Relaxed surfaces of Ca2Zn7 (R-3m)

Miller indices refer to the conventional cell with roughly a = 5.4 Å, c = 39.3 Å. A slab's termination, or an adsorbate's site, needn't be the most stable one. Unless it was free, the lattice is the bulk crystal's, which may come from another functional.

A (0001) slab (8 Ca and 28 Zn atoms), relaxed in r2SCAN:
36
Lattice="5.4003 0 0 0 9.3536 0 0 0 27.7451" pbc="T T F"
Zn 0 0.008 7.83
Ca 2.7 1.537 7.962
Ca 0 6.244 8.014
Zn 0 1.691 9.708
Zn 1.362 3.934 9.692
Zn 4.038 3.934 9.692
Zn 2.7 6.177 9.682
Zn 1.408 8.481 9.72
Zn 3.992 8.481 9.72
Zn 0 0.008 11.766
Ca 2.7 1.564 11.752
Zn 0 3.138 11.841
Zn 2.7 4.682 11.844
Ca 0 6.229 11.769
Zn 2.7 7.76 11.838
Zn 0 1.559 13.873
Zn 1.349 3.89 13.891
Zn 4.051 3.89 13.891
Zn 2.7 6.236 13.873
Zn 1.349 8.581 13.854
Zn 4.051 8.581 13.854
Zn 2.7 4.711 15.907
Zn 2.7 7.789 15.901
Zn 0 9.334 15.904
Ca 2.7 1.554 15.993
Zn 0 3.11 15.979
Ca 0 6.242 15.976
Zn 0 1.426 18.037
Zn 1.408 3.99 18.025
Zn 3.992 3.99 18.025
Zn 2.7 6.294 18.063
Zn 1.362 8.537 18.053
Zn 4.038 8.537 18.053
Ca 0 6.227 19.731
Ca 2.7 1.581 19.783
Zn 0 3.11 19.915

A (0001) slab (4 Ca and 14 Zn atoms), relaxed in r2SCAN with the first 9 atoms held:
18
Lattice="5.4003 0 0 -2.7001 4.6768 0 0 0 27.1417" pbc="T T F"
Zn 0 0 11.787
Ca 2.7 1.559 11.843
Zn 0 3.118 11.808
Zn 0 1.559 13.873
Zn -1.35 3.897 13.873
Zn 1.35 3.897 13.873
Zn 0 0 15.937
Ca 2.7 1.559 15.902
Zn 0 3.118 15.959
Zn 0 0 7.823
Ca 2.7 1.559 7.852
Zn 0 1.615 9.719
Zn -1.301 3.869 9.719
Zn 1.301 3.869 9.719
Zn 0 1.544 18.05
Zn -1.363 3.905 18.05
Zn 1.363 3.905 18.05
Ca 2.7 1.559 19.618

A (10-11) slab (24 Ca and 84 Zn atoms), relaxed in r2SCAN with the first 42 atoms held:
108
Lattice="10.8006 0 0 -2.7001 12.8203 0 0 0 28.9463" pbc="T T F"
Zn 2.7 10.84 11.904
Zn 8.1 10.84 11.904
Ca 0 8.708 12.152
Ca 5.4 8.708 12.152
Zn 2.7 6.694 12.399
Zn 8.1 6.694 12.399
Ca 0 4.68 12.646
Ca 5.4 4.68 12.646
Zn 2.7 2.549 12.894
Zn 8.1 2.549 12.894
Ca 0 0.978 13.099
Ca 5.4 0.978 13.099
Zn 2.7 8.934 13.695
Zn 8.1 8.934 13.695
Zn 2.7 4.814 14.2
Zn 8.1 4.814 14.2
Zn -1.361 11.122 14.206
Zn 1.361 11.122 14.206
Zn 4.039 11.122 14.206
Zn 6.761 11.122 14.206
Zn 2.7 0.569 14.72
Zn 8.1 0.569 14.72
Zn -1.35 6.979 14.72
Zn 1.35 6.979 14.72
Zn 4.05 6.979 14.72
Zn 6.75 6.979 14.72
Zn 1.339 2.836 15.234
Zn 4.061 2.836 15.234
Zn 6.739 2.836 15.234
Zn 9.462 2.836 15.234
Zn 0 9.144 15.24
Zn 5.4 9.144 15.24
Zn 0 5.024 15.745
Zn 5.4 5.024 15.745
Ca 0 0.159 16.341
Ca 5.4 0.159 16.341
Zn 0 11.408 16.546
Zn 5.4 11.408 16.546
Ca 2.7 9.277 16.794
Ca 8.1 9.277 16.794
Zn 0 7.263 17.041
Zn 5.4 7.263 17.041
Ca 2.707 8.148 7.723
Zn 5.237 6.202 7.946
Zn 0.181 6.2 7.953
Ca 2.709 4.145 8.053
Ca 8.104 4.195 8.069
Ca 2.712 0.289 8.188
Ca 8.095 0.304 8.185
Zn 5.415 2.043 8.287
Zn -0.005 2.054 8.283
Zn -0.146 8.469 9.013
Zn 5.561 8.465 9.009
Zn 1.349 10.539 9.515
Zn 4.056 10.537 9.519
Zn -0.015 4.272 9.577
Zn 5.427 4.27 9.571
Zn -1.335 10.634 9.598
Zn 6.736 10.635 9.607
Zn 2.701 12.771 9.956
Zn 8.101 12.805 9.954
Zn -1.343 6.417 10.144
Zn 6.752 6.414 10.141
Zn 1.373 6.458 10.202
Zn 4.031 6.457 10.199
Zn 8.1 8.573 10.328
Zn 1.392 2.245 10.518
Zn 4.014 2.239 10.514
Zn 6.798 2.234 10.527
Zn 9.404 2.239 10.525
Zn 2.698 8.624 10.695
Zn 2.699 4.423 11.158
Zn 8.101 4.436 11.155
Ca 0.017 12.429 11.638
Ca 5.385 12.426 11.643
Ca 2.687 5.242 17.243
Ca 8.117 5.247 17.237
Zn -0.005 3.172 17.549
Zn 5.406 3.162 17.547
Ca 2.702 1.521 17.808
Ca 8.099 1.531 17.789
Zn 0.002 9.483 18.241
Zn 5.398 9.545 18.686
Zn -1.289 11.676 18.824
Zn 1.291 11.676 18.825
Zn 4.067 11.754 18.858
Zn 6.731 11.754 18.859
Zn 5.414 5.392 19.091
Zn -0.008 5.434 19.183
Zn 6.828 7.498 19.245
Zn 3.972 7.491 19.254
Zn -1.361 7.598 19.392
Zn 1.362 7.598 19.398
Zn -0.017 1.172 19.488
Zn 5.416 1.183 19.483
Zn 1.355 3.338 19.826
Zn 4.028 3.357 19.828
Zn 2.839 9.679 19.829
Zn 7.964 9.677 19.827
Zn 6.79 3.336 19.866
Zn 9.426 3.324 19.866
Zn 2.649 5.506 20.17
Zn 8.141 5.507 20.166
Zn 2.52 11.933 21.044
Zn 8.284 11.922 21.043
Ca 8.098 0.66 21.199
Ca 0.005 9.895 21.245
Ca 2.7 0.883 21.285

A (01-12) slab (12 Ca and 42 Zn atoms), relaxed in r2SCAN with the first 18 atoms held:
54
Lattice="5.4003 0 0 0 13.1015 0 0 0 28.0123" pbc="T T F"
Zn 1.361 8.938 12.139
Zn 4.039 8.938 12.139
Ca 2.7 11.833 12.052
Zn 0 0.273 12.417
Zn 0 6.722 12.405
Ca 2.7 2.354 12.94
Zn 0 4.325 13.423
Zn 0 10.876 13.423
Ca 2.7 6.296 13.906
Zn 0 1.928 14.441
Zn 0 8.377 14.429
Zn 1.361 12.814 14.707
Zn 4.039 12.814 14.707
Ca 2.7 9.918 14.793
Zn 0 5.959 15.428
Zn 1.35 3.768 15.694
Zn 4.05 3.768 15.694
Zn 2.7 1.577 15.96
Ca 0 12.856 7.221
Zn 1.327 9.931 7.756
Zn 4.073 9.931 7.756
Zn 2.7 1.362 7.924
Zn 2.7 7.736 8.041
Ca 0 3.449 8.404
Zn 2.7 11.977 8.767
Zn 2.7 5.403 8.883
Ca 0 7.342 9.367
Zn 2.7 3.058 9.881
Zn 2.7 9.464 9.99
Zn 1.304 0.821 10.085
Zn 4.097 0.821 10.085
Ca 0 11.052 10.2
Zn 2.7 7.052 10.927
Zn 1.332 4.869 11.141
Zn 4.068 4.869 11.141
Zn 0 2.653 11.43
Ca 0 10.686 16.658
Zn 1.316 7.843 16.774
Zn 4.084 7.843 16.774
Zn 2.7 5.62 16.896
Zn 2.7 12.309 16.997
Ca 0 1.276 17.441
Zn 2.7 3.21 17.917
Zn 2.7 9.752 18.138
Ca 0 5.243 18.442
Zn 2.7 7.24 18.946
Zn 1.325 11.71 19.213
Zn 4.075 11.71 19.213
Zn 2.7 0.793 19.251
Ca 0 8.828 19.69
Zn 2.7 4.966 19.919
Zn 1.281 2.825 20.075
Zn 4.119 2.825 20.075
Zn 0 0.564 20.264

A (10-14) slab (12 Ca and 42 Zn atoms), relaxed in r2SCAN with the first 21 atoms held:
54
Lattice="5.4003 0 0 0 14.1708 0 0 0 27.4589" pbc="T T F"
Ca 0 8.141 11.55
Zn 0 11.328 11.71
Zn 2.7 4.157 11.766
Zn 1.35 1.941 11.984
Zn 4.05 1.941 11.984
Zn 0 13.895 12.202
Zn 2.7 6.724 12.258
Ca 2.7 9.911 12.418
Ca 0 4.792 13.191
Zn 2.7 0.429 13.593
Zn 1.361 12.365 13.827
Zn 4.039 12.365 13.827
Zn 2.7 2.969 14.084
Zn 0 10.055 14.084
Zn 1.361 7.744 14.341
Zn 4.039 7.744 14.341
Zn 2.7 5.51 14.575
Ca 0 1.147 14.977
Ca 2.7 10.199 15.749
Zn 2.7 13.386 15.909
Zn 0 6.215 15.966
Zn 0 2.134 7.689
Zn 2.7 9.389 7.777
Zn 1.459 0.082 7.927
Zn 3.942 0.082 7.927
Ca 0 7.724 7.957
Zn 2.7 11.963 8.141
Zn 0 4.574 8.163
Ca 2.7 2.903 8.869
Zn 0 12.449 9.05
Zn 1.277 10.306 9.647
Zn 4.124 10.306 9.647
Zn 2.7 7.944 9.858
Zn 0 0.884 9.952
Zn 1.358 5.711 10.063
Zn 4.043 5.711 10.063
Zn 0 3.444 10.446
Ca 2.7 13.261 10.799
Zn 1.347 3.991 16.195
Zn 4.054 3.991 16.195
Zn 2.7 1.752 16.432
Zn 0 8.784 16.402
Ca 0 12.013 16.664
Ca 2.7 6.852 17.418
Zn 0 2.445 17.874
Zn 1.352 0.25 18.116
Zn 4.048 0.25 18.116
Zn 0 5.011 18.298
Zn 2.7 12.151 18.316
Zn 1.348 9.776 18.534
Zn 4.052 9.776 18.534
Zn 0 7.535 18.737
Ca 2.7 3.265 19.047
Ca 0 12.3 19.982

A (01-15) slab (12 Ca and 42 Zn atoms), relaxed in r2SCAN with the first 20 atoms held:
54
Lattice="5.4003 0 0 2.7001 14.9226 0 0 0 27.0642" pbc="T T F"
Ca 2.7 8.923 11.498
Ca 2.7 3.084 11.578
Zn 5.4 12.887 12.098
Zn 5.4 10.281 12.315
Zn 1.35 0.133 12.512
Zn 4.05 0.133 12.512
Zn 5.4 7.594 12.512
Zn 5.4 4.907 12.71
Zn 5.4 2.301 12.926
Ca 2.7 12.104 13.446
Ca 2.7 6.265 13.526
Zn 2.7 1.504 14.267
Zn 4.039 9.049 14.325
Zn 6.761 9.049 14.325
Zn 5.4 13.834 14.506
Zn 1.339 3.696 14.687
Zn 4.061 3.696 14.687
Zn 5.4 11.241 14.746
Ca 5.4 6.48 15.486
Ca 5.4 0.642 15.566
Ca 5.4 11.651 7.343
Zn 5.4 0.261 8.188
Zn 2.7 12.701 8.363
Zn 1.416 2.411 8.635
Zn 3.984 2.411 8.635
Zn 2.7 10.105 8.553
Zn 2.7 7.346 8.892
Zn 2.7 4.694 8.999
Ca 5.4 8.65 9.323
Ca 5.4 14.559 9.528
Zn 5.4 4.053 10.058
Zn 4.108 11.484 10.292
Zn 6.693 11.484 10.292
Zn 5.4 1.356 10.578
Zn 1.342 6.128 10.73
Zn 4.059 6.128 10.73
Zn 2.7 13.626 10.802
Zn 2.7 10.488 16.054
Zn 2.7 7.902 16.191
Zn 4.055 12.607 16.49
Zn 6.745 12.607 16.49
Zn 2.7 5.132 16.561
Zn 2.7 2.532 16.753
Zn 5.4 14.769 16.839
Ca 5.4 9.73 17.428
Ca 5.4 3.92 17.924
Zn 1.341 6.802 18.165
Zn 4.059 6.802 18.165
Zn 2.7 13.915 18.307
Zn 1.314 1.169 18.507
Zn 4.087 1.169 18.507
Zn 2.7 11.429 18.524
Zn 2.7 8.974 18.584
Ca 5.4 13.105 19.405

A (10-10) slab (28 Ca and 98 Zn atoms), relaxed in r2SCAN with the first 42 atoms held:
126
Lattice="5.4003 0 0 0 38.1754 0 0 0 25.9581" pbc="T T F"
Zn 1.361 2.188 11.427
Zn 4.039 2.188 11.427
Zn 1.35 6.363 11.42
Zn 4.05 6.363 11.42
Zn 1.339 10.537 11.414
Zn 4.061 10.537 11.414
Zn 2.7 4.298 12.2
Zn 2.7 8.449 12.2
Zn 2.7 12.725 12.2
Zn 2.7 17.002 12.2
Zn 2.7 21.153 12.2
Ca 2.7 26.054 12.2
Zn 0 27.638 12.187
Ca 2.7 29.784 12.2
Zn 0 31.813 12.2
Ca 2.7 33.842 12.2
Zn 0 35.988 12.212
Ca 2.7 37.572 12.2
Zn 1.339 14.913 12.985
Zn 4.061 14.913 12.985
Zn 1.35 19.088 12.979
Zn 4.05 19.088 12.979
Zn 1.361 23.262 12.973
Zn 4.039 23.262 12.973
Zn 2.7 2.188 13.746
Ca 0 0.603 13.759
Ca 0 4.333 13.759
Zn 2.7 6.363 13.759
Ca 0 8.392 13.759
Zn 2.7 10.537 13.771
Ca 0 12.122 13.759
Zn 0 17.023 13.759
Zn 0 21.174 13.759
Zn 0 25.45 13.759
Zn 0 29.727 13.759
Zn 0 33.878 13.759
Zn 1.361 27.638 14.544
Zn 4.039 27.638 14.544
Zn 1.35 31.813 14.538
Zn 4.05 31.813 14.538
Zn 1.339 35.988 14.532
Zn 4.061 35.988 14.532
Ca 0 26.131 7.317
Zn 0 21.286 7.737
Zn 0 17.089 7.752
Zn 2.7 27.663 7.755
Zn 1.326 23.382 8.312
Zn 4.075 23.382 8.312
Zn 1.325 14.99 8.4
Zn 4.076 14.99 8.4
Zn 1.289 19.192 8.388
Zn 4.112 19.192 8.388
Ca 2.7 12.156 8.678
Zn 2.7 17.116 8.69
Ca 2.7 0.541 8.836
Zn 2.7 21.266 8.769
Zn 2.7 25.421 8.99
Zn 0 2.236 9.142
Ca 2.7 4.34 9.122
Zn 0 6.351 9.172
Ca 2.7 8.356 9.153
Zn 0 10.497 9.197
Zn 2.7 29.751 9.235
Zn 2.7 33.972 9.313
Zn 1.298 27.615 9.901
Zn 4.102 27.615 9.901
Zn 1.364 36.073 9.921
Zn 4.037 36.073 9.921
Zn 1.417 31.846 9.981
Zn 3.983 31.846 9.981
Zn 0 29.775 10.345
Zn 0 33.937 10.281
Zn 0 0.009 10.516
Ca 0 13.281 10.581
Zn 2.7 14.913 10.616
Zn 2.7 19.108 10.596
Zn 2.7 23.212 10.634
Ca 0 24.875 10.598
Zn 0 4.285 10.661
Zn 0 8.415 10.651
Ca 0 17.079 10.679
Ca 0 21.137 10.689
Zn 2.7 4.23 15.255
Zn 2.7 8.444 15.261
Ca 2.7 13.29 15.348
Zn 0 14.962 15.303
Ca 2.7 17.056 15.257
Ca 2.7 21.101 15.288
Ca 2.7 24.824 15.31
Zn 2.7 33.897 15.283
Zn 2.7 0.027 15.407
Zn 0 19.098 15.365
Zn 0 23.223 15.367
Zn 2.7 29.725 15.378
Zn 1.379 6.325 16.036
Zn 4.021 6.325 16.036
Zn 1.366 2.153 16.114
Zn 4.034 2.153 16.114
Zn 1.397 10.533 16.142
Zn 4.003 10.533 16.142
Zn 0 8.391 16.845
Zn 2.7 27.615 16.785
Ca 0 29.875 16.829
Zn 2.7 31.845 16.782
Ca 0 33.851 16.836
Zn 2.7 35.955 16.796
Zn 0 4.161 16.873
Zn 0 12.719 16.988
Ca 0 26.102 17.093
Ca 0 37.678 17.098
Zn 0 16.958 17.171
Zn 0 21.141 17.309
Zn 1.364 14.82 17.599
Zn 4.036 14.82 17.599
Zn 1.41 19.043 17.571
Zn 3.99 19.043 17.571
Zn 1.328 23.29 17.666
Zn 4.072 23.29 17.666
Zn 2.7 25.353 18.144
Zn 2.7 16.925 18.181
Zn 2.7 21.175 18.197
Ca 2.7 4.38 18.267
Zn 0 6.264 18.265
Ca 2.7 8.338 18.351
Zn 0 10.453 18.368
Ca 2.7 12.164 18.686

A (11-29) slab (20 Ca and 70 Zn atoms), relaxed in r2SCAN with the first 23 atoms held:
90
Lattice="9.3536 0 0 -1.5589 15.0846 0 0 0 26.373" pbc="T T F"
Ca 4.677 3.994 11.215
Zn 1.546 0.189 11.994
Zn 4.677 10.302 12.03
Zn 0.013 5.33 12.066
Ca 6.236 1.526 12.844
Ca 0 12.014 13.119
Zn 3.118 12.044 13.138
Zn 6.236 12.062 13.15
Zn 2.345 14.543 13.142
Zn 7.022 14.555 13.123
Zn 3.118 2.035 13.169
Zn 2.332 4.611 13.195
Zn 7.009 4.599 13.214
Zn 1.559 7.11 13.199
Ca 4.677 7.14 13.218
Zn 7.795 7.092 13.187
Zn 2.338 9.577 13.169
Zn 7.015 9.577 13.169
Ca 0 2.544 13.493
Zn 4.69 3.88 14.343
Zn 0 8.852 14.307
Zn 4.664 13.824 14.271
Ca 1.559 0.076 15.122
Zn 0.046 8.225 7.921
Ca 6.15 4.457 8.069
Ca 0.144 5.323 8.583
Zn 2.381 7.501 8.634
Zn 7.133 7.516 8.642
Zn 1.618 10.043 8.632
Ca 4.72 10.044 8.601
Zn 7.816 10.07 8.628
Ca -0.027 14.874 8.588
Zn 3.208 14.86 8.624
Zn 3.911 2.327 8.702
Zn 8.505 2.26 8.683
Zn 2.379 12.466 8.674
Zn 6.964 12.455 8.691
Zn 6.109 14.82 8.66
Zn 3.228 4.986 8.803
Zn 4.78 6.856 9.569
Zn 6.198 1.62 9.673
Zn 0.022 11.769 9.757
Ca 1.536 2.952 10.51
Zn 7.788 3.545 10.824
Zn 7.084 6.048 10.818
Zn 3.866 0.887 10.883
Zn 8.589 0.853 10.891
Zn 2.277 6.049 10.936
Zn 3.182 8.533 10.879
Zn 6.229 8.534 10.911
Zn 2.358 11.008 10.918
Zn 7.007 10.998 10.924
Ca 4.672 13.424 10.902
Zn 1.549 13.493 10.931
Zn 7.799 13.458 10.938
Ca 0.024 8.609 11.01
Ca 4.657 10.559 15.314
Zn 2.371 3.166 15.444
Zn 6.995 3.189 15.422
Ca 0.006 5.683 15.372
Zn 2.335 8.136 15.418
Zn 6.997 8.144 15.409
Zn 7.802 10.608 15.436
Zn 2.389 13.099 15.403
Zn 7.792 0.525 15.489
Zn 3.125 5.65 15.457
Zn 6.231 5.676 15.466
Zn 1.501 10.61 15.472
Zn 6.942 13.103 15.52
Ca 4.695 1.105 15.801
Zn 0.033 2.415 16.661
Zn 4.651 7.355 16.663
Zn -0.1 12.314 16.749
Zn 1.446 14.183 17.532
Zn 2.336 1.718 17.63
Zn 7.074 1.787 17.645
Zn 7.81 4.265 17.63
Zn 1.558 4.215 17.701
Zn 2.283 6.751 17.708
Zn 7.064 6.756 17.7
Zn 6.181 9.137 17.68
Zn 3.095 9.173 17.668
Zn 2.297 11.685 17.709
Zn 6.902 11.664 17.69
Ca 4.533 13.854 17.744
Ca 4.696 4.251 17.783
Ca -0.043 9.191 17.771
Ca -1.475 14.689 18.273
Zn 0.001 6.117 18.404
Zn 4.636 10.982 18.435

A (11-20) slab (16 Ca and 56 Zn atoms), relaxed in r2SCAN:
72
Lattice="9.3536 0 0 3.1179 12.7251 0 0 0 25.8206" pbc="T T F"
Zn 3.827 2.234 7.761
Zn 8.652 10.453 7.781
Zn 3.913 6.377 7.865
Ca 6.34 0.617 8.466
Ca 6.121 12.11 8.473
Zn 2.794 4.268 8.719
Zn 1.422 2.089 8.79
Ca 6.261 8.341 8.846
Zn 11.031 10.617 8.809
Ca 6.108 4.362 8.891
Zn 9.554 8.443 8.919
Zn 3.052 8.471 8.964
Zn 3.117 12.716 9.017
Zn 9.437 4.266 9.117
Zn 10.884 6.373 9.191
Zn 8.522 2.16 10.138
Zn 8.531 6.421 10.099
Zn 3.931 10.525 10.164
Zn 3.954 2.181 10.266
Zn 8.502 10.61 10.258
Zn 3.875 6.307 10.411
Zn 4.668 0.023 11.522
Ca 1.601 0.599 11.51
Zn 6.292 2.166 11.473
Zn 7.875 4.29 11.476
Zn 6.276 6.359 11.466
Zn 4.681 8.441 11.543
Zn 7.793 8.473 11.549
Zn 6.18 10.567 11.472
Ca 10.866 12.127 11.512
Ca 1.679 4.313 11.662
Zn 4.751 4.252 11.652
Ca 10.926 8.412 11.658
Zn 8.586 2.177 12.845
Zn 8.626 6.369 12.804
Zn 3.865 10.556 12.868
Zn 3.909 2.177 12.976
Zn 3.949 6.369 13.016
Zn 8.542 10.556 12.952
Ca 6.356 4.313 14.159
Zn 9.428 4.252 14.169
Ca 6.249 8.412 14.163
Zn 9.345 0.023 14.298
Ca 6.277 0.599 14.31
Zn 1.615 2.166 14.347
Zn 3.198 4.29 14.345
Zn 9.358 8.441 14.278
Zn 3.116 8.473 14.272
Zn 10.856 10.567 14.349
Ca 6.189 12.127 14.309
Zn 1.6 6.359 14.355
Zn 8.552 6.307 15.409
Zn 8.631 2.181 15.554
Zn 3.825 10.61 15.562
Zn 3.845 2.16 15.683
Zn 3.854 6.421 15.722
Zn 8.608 10.525 15.657
Zn 6.207 6.373 16.629
Zn 4.76 4.266 16.704
Zn 7.794 12.716 16.803
Ca 1.431 4.362 16.929
Zn 4.878 8.443 16.902
Zn 7.729 8.471 16.857
Zn 6.099 2.089 17.03
Ca 10.937 8.341 16.975
Zn 6.354 10.617 17.011
Zn 7.471 4.268 17.101
Ca 10.797 12.11 17.348
Ca 1.663 0.617 17.355
Zn 8.59 6.377 17.955
Zn 3.975 10.453 18.039
Zn 8.503 2.234 18.06
